Relaxed surfaces of LaCu3Ga4O12 (Im-3)

Miller indices refer to the conventional cell with roughly a = 7.3 Å. A slab's termination, or an adsorbate's site, needn't be the most stable one. Unless it was free, the lattice is the bulk crystal's, which may come from another functional.

A (110) slab (6 Cu, 8 Ga, 2 La and 24 O atoms), relaxed in r2SCAN with the first 16 atoms held:
40
Lattice="6.3648 0 0 -2.1216 6.0007 0 0 0 25.2924" pbc="T T F"
O 1.516 3.428 11.216
Ga 1.061 1.5 11.303
Cu 4.243 1.5 11.303
Cu 0 4.501 11.303
Ga 3.182 4.501 11.303
O -1.516 5.573 11.391
O -0.605 1.96 12.276
O 2.193 5.918 12.276
O 2.05 1.367 13.017
O 3.638 3.612 13.017
O -0.072 4.551 13.16
La 0 0 13.902
Ga 3.182 0 13.902
Ga -1.061 3 13.902
Cu 2.122 3 13.902
O 4.315 1.45 14.643
O 1.694 0.501 7.826
O 4.336 4.237 7.826
O 4.095 1.605 8.06
La 2.249 2.91 8.57
Cu -1.995 5.911 8.609
Ga 3.216 0.073 8.852
Ga 5.246 2.944 8.852
O 0.15 4.395 9.427
O 0.162 1.635 9.452
O 2.755 5.303 9.452
O 2.716 1.056 10.401
O 4.153 3.088 10.401
O 0.604 2.417 14.745
O 2.166 4.626 14.745
O 1.987 0.164 15.568
O 4.751 4.073 15.568
O 5.849 0.365 16.519
Ga 1.097 1.698 16.464
Ga 3.008 4.4 16.464
Cu -0.052 4.537 16.498
Cu 4.362 1.416 16.575
O 2.847 2.487 16.835
O -0.074 2.887 17.316
O 1.496 5.108 17.316

A (411) slab (18 Cu, 24 Ga, 6 La and 72 O atoms), relaxed in r2SCAN with the first 48 atoms held:
120
Lattice="10.3936 0 0 -5.1968 11.0241 0 0 0 25.9273" pbc="T T F"
O 7.708 1.751 11.178
O -0.885 8.95 11.285
Cu 0 2.45 11.425
La 5.197 2.45 11.425
O -1.626 6.233 11.436
Ga -2.598 7.962 11.425
Ga 2.598 7.962 11.425
O -3.571 9.69 11.415
O 6.082 6.974 11.566
O 2.686 3.149 11.672
O 3.571 0.5 12.063
O 4.312 8.642 12.156
O 4.456 4.817 12.262
Cu 2.598 4.9 12.291
Cu 7.795 4.9 12.291
O 0.741 4.982 12.321
Ga 0 10.412 12.291
Ga 5.197 10.412 12.291
O 0.885 1.157 12.427
O 1.626 9.299 12.52
O 2.511 6.651 12.911
O -0.885 2.826 13.017
O 6.823 3.566 13.147
O 8.768 0.109 13.168
Ga 2.598 1.837 13.158
Ga 7.795 1.837 13.158
La 0 7.349 13.158
Cu 5.197 7.349 13.158
O 6.082 0.849 13.298
O -2.511 8.048 13.405
O -1.626 5.399 13.795
O 4.312 2.517 13.888
Ga 0 4.287 14.024
Ga 5.197 4.287 14.024
O -0.741 9.717 13.995
Cu -2.598 9.799 14.024
Cu 2.598 9.799 14.024
O -4.456 9.882 14.053
O 6.082 6.057 14.159
O 1.626 3.175 14.252
O 2.511 0.526 14.643
O 4.312 7.725 14.749
La 0 1.225 14.89
Cu 5.197 1.225 14.89
O 3.571 5.009 14.9
Ga -2.598 6.737 14.89
Ga 2.598 6.737 14.89
O 1.626 8.465 14.879
O 1.517 10.923 7.678
O 3.407 7.775 7.861
La -0.24 3.912 7.964
Ga 2.502 9.455 8.017
O 4.337 10.169 7.952
O 7.657 4.323 8.161
O 1.055 7.902 8.232
O 9.031 2.008 8.402
Cu 5.773 4.082 8.531
O -0.655 9.778 8.575
Ga -2.358 9.447 8.685
Ga 5.433 0.511 8.816
O -0.868 5.93 8.804
Cu -2.69 6.044 8.814
O 5.849 5.979 8.776
Cu 2.361 6.625 8.775
Ga -0.235 0.614 8.897
O -3.628 10.672 8.928
O 6.139 2.313 8.957
O 1.538 4.794 9.281
O -2.847 7.849 9.358
La 5.049 8.519 9.538
O 3.637 1.375 9.553
O 4.229 4.068 9.556
O 0.94 2.112 9.72
Ga 7.868 2.922 9.677
Cu 0.106 8.451 9.702
Ga 2.571 3.14 9.781
O 2.603 9.314 10.008
O 3.605 6.695 10.293
O -0.887 3.744 10.42
Cu 2.549 0.137 10.553
O 5.942 0.082 10.616
Ga -0.043 5.488 10.559
Ga 5.139 5.571 10.636
O 4.422 10.98 10.59
O 0.905 7.177 10.744
Cu 2.58 11.012 10.667
O 6.815 4.368 10.781
O 0.783 5.848 14.987
O 7.857 1.99 15.108
O -0.695 3.537 15.625
O 3.621 10.317 15.556
Cu 7.89 3.734 15.712
O 6.244 0.054 15.765
Cu 2.699 3.629 15.847
O 6.047 3.909 15.769
Ga 5.168 9.156 15.809
Ga 0.197 9.419 15.869
O -1.045 7.731 16.004
O 6.692 7.805 16.02
O 4.253 1.643 16.345
O -2.373 5.458 16.388
Ga 2.729 0.604 16.55
Cu -0.484 5.982 16.678
Cu -2.458 8.901 16.657
Ga 7.695 0.85 16.814
O 1.682 2.268 16.758
La 5.014 6.121 16.756
O 2.751 6.776 16.811
O -3.747 10.222 16.809
O -1.255 10.147 16.954
Ga 5.31 2.858 17.213
O 9.501 1.366 17.265
Ga -0.04 2.979 17.367
O 3.846 4.016 17.363
O 4.621 8.381 17.46
Cu 2.843 8.452 17.465
O 1.174 9.157 17.697
O 0.045 4.706 17.845
O 6.788 2.118 17.853
O 2.185 10.094 18.044

A (321) slab (18 Cu, 24 Ga, 6 La and 72 O atoms), relaxed in r2SCAN with the first 50 atoms held:
120
Lattice="6.3648 0 0 -2.1216 15.8765 0 0 0 27.9344" pbc="T T F"
O 4.172 15.353 11.748
O 0.605 2.176 11.935
O -0.605 4.722 11.989
O -0.072 7.46 11.977
O 3.638 6.526 12.149
Cu 2.122 1.134 12.203
Ga 5.304 1.134 12.203
Ga 1.061 9.072 12.203
La 4.243 9.072 12.203
O -1.516 11.619 12.258
O 2.193 10.685 12.429
O 2.727 13.422 12.417
O 3.638 0.092 12.471
O 4.315 2.792 12.658
O 2.05 4.404 12.884
Cu 2.122 6.237 13.185
Ga 5.304 6.237 13.185
Ga 1.061 14.175 13.185
Cu 4.243 14.175 13.185
O 2.193 8.07 13.487
O -0.072 9.683 13.713
O 2.05 1.79 13.942
O 0.605 12.382 13.899
O -0.605 14.929 13.954
O 5.76 0.856 14.113
La 0 3.402 14.168
Ga 3.182 3.402 14.168
O 0.605 5.948 14.222
Ga -1.061 11.34 14.168
Cu 2.122 11.34 14.168
O 4.315 5.014 14.393
O 4.848 7.752 14.381
O 3.638 10.298 14.436
O 4.315 12.998 14.622
O 2.05 14.61 14.848
Ga 1.061 0.567 15.15
Cu 4.243 0.567 15.15
Cu 0 8.505 15.15
Ga 3.182 8.505 15.15
O 4.315 2.4 15.451
O 2.05 4.013 15.677
O 2.727 6.712 15.864
O 1.516 9.258 15.918
O 2.05 11.996 15.906
Ga 1.061 5.67 16.132
Cu 4.243 5.67 16.132
O -0.605 11.062 16.077
La 0 13.608 16.132
Ga 3.182 13.608 16.132
O 2.727 0.278 16.186
O -0.186 4.995 7.274
O 3.856 2.999 8.006
La 1.769 4.318 7.985
O 2.174 10.812 7.984
O 2.474 13.236 7.987
O 1.52 1.941 8.293
O -0.802 11.301 8.277
Cu 3.798 12.146 8.356
Ga 0.859 12.298 8.444
Ga 5.099 4.229 8.454
O 0.647 8.67 8.718
O 0.195 14.039 8.81
O 4.174 15.702 8.983
Cu 0.001 1.598 9.264
Cu 2.186 9.582 9.318
Ga -0.874 9.733 9.272
Ga 3.071 1.887 9.382
O 0.044 3.463 9.599
O 4.282 5.272 9.805
O 4.776 7.953 9.797
O 1.534 5.981 9.923
Cu 0.081 7.174 9.98
O 3.709 10.376 10.013
O 4.107 13.12 9.968
La 2.162 14.723 10.04
Ga -1.016 14.703 10.099
O 4.771 1.387 10.211
Ga 3.216 6.772 10.317
O 1.493 12.115 10.287
O 2.23 0.5 10.461
O 2.678 3.402 10.49
O 2.279 8.426 10.747
O -0.055 10.087 10.97
Ga 1.006 3.931 11.223
Cu 4.231 4.039 11.259
Cu 0.016 11.92 11.307
Ga 3.192 11.936 11.25
O 0.045 13.738 11.56
O 0.522 2.067 16.321
O -0.592 4.656 16.422
O -1.998 15.154 16.379
O 0.124 7.301 16.539
O 4.069 8.972 16.981
Cu 2.013 2.752 17.113
Ga 0.981 10.716 17.143
Cu 4.2 10.819 17.142
Ga 5.298 2.823 17.33
O 4.346 12.628 17.334
O 3.55 3.416 17.847
O 4.164 6.431 17.819
O 2.074 14.26 17.75
Ga 3.338 0.148 17.999
Ga -0.959 7.942 17.967
Cu 0.313 0.135 18.066
O 5.038 1.032 18.05
La 2.002 7.999 18.229
O 2.672 10.747 18.234
O 1.674 5.524 18.324
O 0.174 9.443 18.294
O 1.97 1.431 18.434
O 0.476 12.257 18.421
O -0.462 14.836 18.496
O -0.015 3.506 18.755
Ga 3.428 4.959 18.809
Cu 2.237 12.663 18.863
Ga -1.127 13.128 18.944
Cu -0.038 5.26 19.147
O -0.016 7.093 19.353
O 3.708 13.005 19.862
O 4.735 5.039 20.052

A (310) slab (15 Cu, 20 Ga, 5 La and 60 O atoms), relaxed in r2SCAN with the first 32 atoms held:
100
Lattice="7.3494 0 0 -3.6747 11.6204 0 0 0 27.2604" pbc="T T F"
O 0 2.862 11.716
O -1.375 10.483 11.702
O 1.375 10.483 11.702
O 3.675 6.719 11.766
Cu 0 1.162 12.468
Cu 3.675 1.162 12.468
Ga -1.837 6.972 12.468
Ga 1.837 6.972 12.468
O 2.299 3.461 13.235
O 5.05 3.461 13.235
O 0 7.225 13.17
O 3.675 11.082 13.22
O -2.423 8.569 13.488
O 2.423 8.569 13.488
La 0 4.648 13.63
Cu 3.675 4.648 13.63
Ga -1.837 10.458 13.63
Ga 1.837 10.458 13.63
O 2.423 0.727 13.773
O 4.926 0.727 13.773
O 2.299 5.835 14.026
O 5.05 5.835 14.026
O 0 9.835 14.04
O 0 2.071 14.09
Ga 1.837 2.324 14.792
Ga 5.512 2.324 14.792
Cu 0 8.134 14.792
Cu 3.675 8.134 14.792
O 3.675 2.577 15.494
O 0 6.434 15.544
O -2.299 10.433 15.559
O 2.299 10.433 15.559
O 4.156 4.116 7.256
Ga 5.441 4.737 8.208
O 0.003 8.34 8.196
O 1.354 1.093 8.564
O 5.942 1.187 8.569
La 3.422 2.392 8.637
Cu 0.002 10.043 8.699
O -1.161 6.197 8.874
O 1.837 9.926 8.949
Cu 0.018 2.254 8.963
Ga 1.704 7.991 9.03
O -1.846 9.918 8.956
O 1.59 6.105 9.079
Ga -1.718 8.002 9.076
O 3.681 7.639 9.251
O 3.664 0.046 9.4
O 1.358 3.41 9.387
O 6.055 3.501 9.402
Ga 1.812 0.068 10.095
Ga 5.509 0.14 10.062
Cu 3.352 5.946 10.07
Cu 0.131 5.696 10.192
O 3.626 4.14 10.594
O -0.018 0.152 10.824
O -1.364 8.087 10.953
O 1.36 8.096 10.955
O 2.405 1.575 11.21
O 4.916 1.638 11.191
Ga 1.852 3.415 11.252
Ga 5.463 3.485 11.264
La 3.656 9.319 11.301
Cu 0.001 9.29 11.383
O -1.225 5.348 11.45
O 1.288 5.321 11.531
O 1.293 3.96 15.714
Ga 5.499 5.832 15.932
Cu -3.666 11.618 15.865
La 3.683 0.015 15.992
O -1.244 3.953 15.967
Ga 1.819 5.834 15.968
O 2.414 7.687 16.067
O 4.916 7.657 16.09
O 1.354 1.153 16.291
O 6.028 1.192 16.303
O -0.012 9.051 16.424
O 3.649 5.198 16.516
Cu 0.234 3.452 17.087
Ga -2.001 9.284 17.105
Ga 2.008 9.328 17.079
Cu 3.605 3.421 17.248
O 1.347 5.98 17.891
O 3.675 9.178 17.916
O 3.937 1.734 17.997
O -1.416 6.018 18.004
O 1.66 2.961 18.09
O 1.317 10.905 18.109
O -1.292 10.953 18.123
Ga 1.54 1.1 18.236
Ga 5.765 1.13 18.217
Cu 0.018 7.153 18.316
La 3.468 6.914 18.366
O -0.804 2.955 18.537
Ga 5.555 4.382 18.674
Cu 0.011 9.824 18.745
O -1.215 8.439 18.81
O 1.249 8.41 18.782
O -0.026 0.498 18.907
O 3.817 4.366 18.95

A (411) slab (18 Cu, 24 Ga, 6 La and 72 O atoms), relaxed in r2SCAN with the first 43 atoms held:
120
Lattice="10.3936 0 0 -5.1968 11.0241 0 0 0 25.643" pbc="T T F"
O 7.883 4.374 10.894
O 8.768 1.725 11.285
O -0.885 9.867 11.377
Ga 0 0.612 11.513
Ga 5.197 0.612 11.513
O -0.741 6.042 11.484
Cu -2.598 6.124 11.513
Cu 2.598 6.124 11.513
O 5.938 6.207 11.542
O 6.082 2.382 11.648
O -3.571 10.524 11.741
O -2.686 7.875 12.132
O 4.312 4.05 12.238
O 3.571 1.334 12.39
Ga 2.598 3.062 12.379
Ga 7.795 3.062 12.379
O 1.626 4.791 12.369
Cu 0 8.574 12.379
La 5.197 8.574 12.379
O 0.885 2.074 12.52
O 2.686 9.273 12.626
O 3.571 6.624 13.017
O -0.885 3.742 13.11
Cu 2.598 0 13.245
Cu 7.795 0 13.245
Ga 0 5.512 13.245
Ga 5.197 5.512 13.245
O 4.456 10.941 13.216
O 5.938 0.083 13.274
O 0.885 7.282 13.381
O 6.823 4.4 13.474
O 7.708 1.751 13.864
O -0.885 8.95 13.971
Cu 0 2.45 14.111
La 5.197 2.45 14.111
O -1.626 6.233 14.122
Ga -2.598 7.962 14.111
Ga 2.598 7.962 14.111
O -3.571 9.69 14.101
O 6.082 6.974 14.252
O 2.686 3.149 14.358
O 3.571 0.5 14.749
O 4.312 8.642 14.842
O 3.647 2.796 7.644
O -0.023 0.162 7.729
O 4.152 7.215 7.922
O 6.579 0.934 8.137
O 0.695 7.578 8.068
Cu 2.472 7.584 8.083
Ga 0.032 1.908 8.201
Ga 5.12 2.073 8.329
O 0.931 3.511 8.264
O 6.483 5.829 8.586
O -1.429 5.742 8.743
O 2.49 9.242 8.718
O 8.728 2.666 8.773
Ga 2.715 3.887 8.811
La 0.212 9.84 8.76
Cu -2.703 7.072 8.913
Cu -4.648 9.905 8.852
Ga 7.655 4.337 9.006
O -2.804 10.478 9.113
O 6.135 3.287 9.237
Ga 4.918 6.557 9.482
O -1.435 8.154 9.516
O 6.346 8.275 9.613
O 4.349 0.985 9.741
Cu 7.706 1.32 9.671
O 4.127 4.853 9.721
Ga 0.076 6.829 9.736
Cu 2.506 1.146 9.825
O 0.706 1.37 9.915
O 1.598 5.63 9.943
O 2.561 2.877 10.443
O 4.444 10.085 10.509
O 1.612 10.971 10.54
La 0.031 3.752 10.642
Ga 2.696 9.225 10.63
Cu 5.179 3.698 10.71
O 3.608 7.441 10.662
Ga -2.523 9.253 10.698
O 0.935 8.254 10.809
O 4.448 4.825 14.917
Cu 2.613 4.91 14.871
O 0.778 4.969 14.941
Ga 0.07 10.358 14.889
Cu 7.821 4.796 14.97
Ga 5.252 10.421 15.043
O 0.854 1.165 15.125
O 1.59 9.219 15.253
O 2.585 6.602 15.527
O -0.944 2.895 15.635
O 6.127 0.87 15.946
Ga 2.421 1.986 15.912
O 6.704 3.62 15.948
Cu 5.105 7.438 15.861
La 0.146 7.371 15.99
Ga 7.788 1.903 16.095
O 3.716 10.845 16.13
O -2.333 8.103 16.207
O 4.24 2.569 16.571
Ga 0.188 4.231 16.618
O -1.61 5.284 16.552
Ga 4.979 4.39 16.716
Cu 2.856 9.254 16.734
Cu -2.473 9.915 16.755
O -4.26 9.987 16.773
O -0.611 9.989 16.775
Cu 4.601 0.82 16.943
Ga -2.84 6.526 16.918
O 5.859 6.154 17.006
O 1.303 2.872 17.174
O 4.167 8.02 17.322
O 2.81 0.602 17.38
Ga 2.65 6.414 17.514
O 0.814 5.727 17.557
O 1.807 8.114 17.636
La -0.053 1.03 17.736
O 8.357 1.861 17.837
O 3.666 4.972 17.827

A (312) slab (18 Cu, 24 Ga, 6 La and 72 O atoms), relaxed in r2SCAN with the first 49 atoms held:
120
Lattice="6.3648 0 0 2.1216 15.8765 0 0 0 28.8834" pbc="T T F"
Ga 1.061 4.536 12.137
Cu 4.243 4.536 12.137
La 2.122 12.474 12.137
Ga 5.304 12.474 12.137
O 2.727 0.301 12.483
O 4.172 2.722 12.538
O 4.172 10.893 12.526
O 6.97 6.387 12.685
O 6.436 1.141 12.926
O 1.516 10.09 13.032
Cu 2.122 7.371 13.119
Ga 5.304 7.371 13.119
Ga 3.182 15.309 13.119
Cu 6.365 15.309 13.119
O 2.727 4.653 13.207
O 4.172 13.601 13.312
O 3.638 8.356 13.553
O 6.436 3.849 13.713
O 6.436 12.02 13.701
O 7.881 14.442 13.755
La 2.122 2.268 14.101
Ga 5.304 2.268 14.101
Ga 3.182 10.206 14.101
Cu 6.365 10.206 14.101
O 4.848 5.971 14.448
O 4.172 0.687 14.49
O 6.293 8.392 14.502
O 2.727 12.057 14.65
O 2.193 6.811 14.891
O 3.638 15.76 14.996
Ga 3.182 5.103 15.083
Cu 6.365 5.103 15.083
Cu 4.243 13.041 15.083
Ga 7.426 13.041 15.083
O 4.848 10.323 15.171
O 4.172 3.395 15.276
O 5.76 14.026 15.517
O 6.436 1.814 15.665
O 1.516 4.235 15.719
O 2.193 9.519 15.677
Cu 0 0 16.065
Ga 3.182 0 16.065
Ga 1.061 7.938 16.065
La 4.243 7.938 16.065
O 6.97 11.641 16.412
O 6.293 6.357 16.454
O 2.05 14.062 16.466
O 2.727 1.851 16.614
O 4.315 12.481 16.855
O 1.957 2.428 7.736
La 4.06 1.026 8.307
O 4.759 11.6 8.344
O 8.227 15.711 8.367
O 6.755 4.758 8.49
Ga 0.883 1.232 8.592
Cu 1.94 3.921 9.037
O 4.348 5.764 9.054
Cu 6.289 12.203 9.146
O 5.808 14.562 9.099
Ga 5.184 4.093 9.337
Ga 3.281 11.896 9.294
O 6.02 2.342 9.412
O 8.051 12.901 9.39
O 3.551 3.08 9.628
O 2.208 0.623 9.787
O 4.238 8.289 9.772
La 6.253 6.779 10.055
Ga 7.491 14.732 10.063
Cu 4.303 14.706 10.206
Ga 3.244 6.742 10.278
O 1.949 5.286 10.392
O 2.688 10.451 10.407
O 4.179 12.929 10.635
O 4.77 0.706 10.721
O 6.467 11.289 10.878
O 5.758 4.454 11.117
Cu 4.22 9.584 11.083
Ga 3.157 1.717 11.207
Cu 6.258 1.746 11.195
O 1.955 7.926 11.227
O 2.721 14.877 11.167
Ga 7.437 9.67 11.285
O 1.493 2.705 11.519
O 5.768 8.729 11.66
O 6.485 14.025 11.707
O 4.306 6.341 11.793
O 3.648 5.536 16.976
Cu 2.16 10.817 16.976
O 4.878 0.157 17.06
Cu 4.164 2.828 17.089
Ga 5.379 10.75 17.059
O 6.18 8.993 17.185
Ga 1.016 2.937 17.274
O 5.661 3.785 17.604
O 2.295 7.598 17.567
O 3.65 9.958 17.703
O 4.427 15.148 17.712
Ga 5.421 5.585 17.977
Cu 2.111 5.835 18.007
Ga 3.205 13.631 18.171
La 6.39 13.654 18.255
O 1.95 4.122 18.429
O 2.076 11.995 18.354
O 0.841 1.516 18.556
Ga 5.57 0.594 18.831
O 4.107 2.093 18.76
O 4.634 7.192 18.762
Cu 2.588 0.756 18.862
O 6.926 6.266 19.015
Ga 3.23 8.575 19.041
O 6.108 11.253 19.089
O 1.988 14.707 19.14
Cu 6.182 8.07 19.243
O 4.373 12.963 19.55
O 6.063 15.78 19.61
O 1.467 8.956 19.711
Ga 1.461 10.83 19.731
Cu 4.487 11.168 19.927
O 4.719 9.274 20.051
O 2.91 11.022 20.807

A (332) slab (21 Cu, 28 Ga, 7 La and 84 O atoms), relaxed in r2SCAN with the first 59 atoms held:
140
Lattice="10.3936 0 0 0 12.1876 0 0 0 27.471" pbc="T T F"
O 2.511 6.332 11.624
O 6.823 11.797 11.583
Cu 2.598 2.216 11.737
Cu 7.795 2.216 11.737
O 5.938 2.253 11.658
Ga 2.598 8.31 11.737
Ga 7.795 8.31 11.737
O 9.652 2.179 11.817
O 8.768 4.823 11.891
O 2.686 10.288 11.85
O 1.626 0.669 12.083
O 6.082 7.514 12.34
O 9.509 11.593 12.307
Ga 0 3.878 12.521
Ga 5.197 3.878 12.521
Cu 0 9.972 12.521
La 5.197 9.972 12.521
O 4.312 0.241 12.701
O 0.885 8.35 12.735
O 8.768 7.086 12.958
O 1.626 2.933 13.15
O 0.741 5.577 13.225
O 7.708 9.656 13.191
Cu 2.598 5.54 13.304
Cu 7.795 5.54 13.304
Ga 2.598 11.634 13.304
Ga 7.795 11.634 13.304
O 7.883 1.424 13.417
O 4.456 5.502 13.383
O 3.571 8.147 13.458
O 6.823 3.993 13.65
O 4.312 2.729 13.874
O 0.885 10.838 13.907
La 0 1.108 14.088
Cu 5.197 1.108 14.088
Ga 0 7.202 14.088
Ga 5.197 7.202 14.088
O 9.509 3.565 14.268
O 6.082 11.674 14.301
O 3.571 10.41 14.525
O 6.823 6.257 14.717
O 2.511 0.792 14.758
O 5.938 8.901 14.792
Ga 2.598 2.77 14.871
Ga 7.795 2.77 14.871
Cu 2.598 8.864 14.871
Cu 7.795 8.864 14.871
O 2.686 4.748 14.984
O 9.652 8.826 14.95
O 8.768 11.47 15.025
O 1.626 7.317 15.217
O 9.509 6.053 15.441
O 6.082 1.975 15.474
Cu 0 4.432 15.654
La 5.197 4.432 15.654
Ga 0 10.526 15.654
Ga 5.197 10.526 15.654
O 4.312 6.889 15.835
O 0.885 2.811 15.868
La 0.117 12.184 7.806
O 9.2 2.271 7.925
O 9.893 10.101 8.009
O 4.134 8.591 8.182
O 2.475 0.012 8.317
O 2.983 3.444 8.626
Cu 2.971 7.361 8.864
Ga 7.862 1.618 8.995
Ga 2.506 1.726 8.962
O 1.706 6.111 8.995
O 6.082 1.198 9.067
O 9.279 4.92 9.089
Cu 10.156 3.342 9.284
La 5.171 3.377 9.4
O 0.722 1.751 9.524
O 4.215 5.967 9.467
Ga 5.084 9.382 9.458
Ga 0.204 9.585 9.566
O 8.86 0.19 9.693
O 1.653 8.482 9.892
O 7.715 3.105 10.129
Ga 2.555 4.878 10.108
O 4.537 11.069 10.116
Cu 2.688 11.211 10.105
O 0.853 11.276 10.066
Cu 7.803 10.92 10.194
Ga 7.86 5.137 10.313
O 8.069 6.995 10.313
O 6.741 9.426 10.334
O 3.643 1.455 10.408
O 0.795 4.159 10.661
La 0.017 6.601 10.802
O 4.296 8.287 10.823
Ga 5.294 0.55 10.898
Cu 5.153 6.682 10.93
Ga 10.376 0.564 10.987
O 6.033 5.038 10.981
O 9.489 9.213 11.047
O 3.584 3.768 11.342
O 8.848 1.603 16.075
O 1.607 9.566 16.239
O 0.669 0.025 16.277
O 7.616 4.122 16.332
Ga 2.603 6.146 16.422
Cu 2.489 0.018 16.487
Cu 7.846 0.136 16.45
Ga 7.862 6.069 16.548
O 7.859 8.051 16.5
O 3.657 2.527 16.592
O 4.346 12.087 16.614
O 6.788 10.852 16.747
O 0.916 5.251 16.974
O 4.362 9.326 17.015
Ga 5.236 1.466 17.112
Cu 5.258 7.744 17.262
Ga 0.052 1.683 17.426
O 3.6 4.844 17.502
O 6.097 6.099 17.503
La 0.025 7.704 17.524
Ga 7.542 9.493 17.719
O 9.369 9.999 17.68
O 6.969 1.072 17.814
Cu 7.616 3.086 17.913
Cu 2.644 3.332 17.92
Ga 2.702 9.403 17.85
O 2.562 7.354 17.98
O 5.81 3.333 18.116
O 8.864 5.954 18.13
O 2.317 11.346 18.116
O 1.762 1.841 18.229
O 9.439 3.124 18.242
O 10.004 0.304 18.629
Ga 10.301 4.795 18.59
O 6.246 8.549 18.588
Cu 0.469 10.959 18.575
Ga 5.097 5.037 18.674
O 1.194 9.37 18.965
O 1.71 4.145 19.28
Cu 2.373 5.938 19.456
O 0.635 6.309 19.487
O 4.088 5.678 19.989

A (211) slab (12 Cu, 16 Ga, 4 La and 48 O atoms), relaxed in r2SCAN with the first 32 atoms held:
80
Lattice="6.3648 0 0 0 10.3936 0 0 0 28.3364" pbc="T T F"
O 2.727 8.768 11.943
O 2.05 6.082 12.27
Ga 1.061 2.598 12.403
Cu 4.243 2.598 12.403
O 4.315 4.456 12.353
Ga 1.061 7.795 12.403
Cu 4.243 7.795 12.403
O 4.172 0.741 12.454
O 0.072 9.509 12.537
O 5.76 6.823 12.864
O 0.605 4.312 13.292
O 2.727 2.511 13.476
O 0.072 1.626 13.821
La 2.122 0 13.904
Ga 5.304 0 13.904
Cu 2.122 5.197 13.904
Ga 5.304 5.197 13.904
O 4.172 8.768 13.986
O 1.516 7.883 14.332
O 3.638 6.082 14.516
O 4.848 3.571 14.944
O 4.172 0.885 15.27
Cu 0 2.598 15.404
Ga 3.182 2.598 15.404
Cu 0 7.795 15.404
Ga 3.182 7.795 15.404
O 0.072 9.652 15.353
O 2.193 4.312 15.537
O 6.293 5.938 15.454
O 1.516 1.626 15.864
O 2.727 9.509 16.292
O 4.848 7.708 16.476
O 1.974 1.311 7.663
O 6.086 9.063 7.861
La 4.04 10.285 7.948
Ga 0.893 10.38 8.304
O 3.744 7.919 8.361
O 0.474 3.414 8.862
Cu 1.991 2.523 9.243
O 6.082 0.948 9.354
Cu 2.188 7.708 9.39
O 2.206 9.583 9.377
O 2.126 5.917 9.462
Ga 5.251 7.974 9.473
Ga 5.24 2.686 9.596
O 4.518 4.381 9.571
O 3.593 1.609 9.651
O 0.569 7.661 10.322
O 4.782 9.579 10.367
La 0.131 5.182 10.733
Ga 3.287 5.166 10.779
O 4.382 6.85 10.807
Ga 3.141 0.027 10.948
O 2.041 3.512 10.859
Cu 6.276 0.066 10.982
O 5.766 2.633 11.416
O 1.499 0.888 11.494
O 2.255 6.797 16.841
La 4.29 5.19 16.879
Ga 1.067 5.259 16.887
O 6.3 3.606 16.963
Cu 4.176 10.356 16.953
Ga 1.045 0.06 17.117
O 3.695 2.64 17.379
O 5.681 0.795 17.612
O 0.83 8.807 18.133
O 2.264 4.507 18.203
Ga 5.426 2.511 18.293
O 6.295 6.137 18.349
Cu 2.478 7.935 18.328
Ga 5.491 7.91 18.274
Cu 2.117 2.678 18.375
O 2.014 0.923 18.487
O 4.137 9.268 18.492
O 3.793 6.835 18.984
O 4.722 4.183 19.417
O 0.554 2.836 19.464
Ga 3.128 5.213 19.718
Cu 0.124 4.701 19.755
O 1.602 5.219 20.657
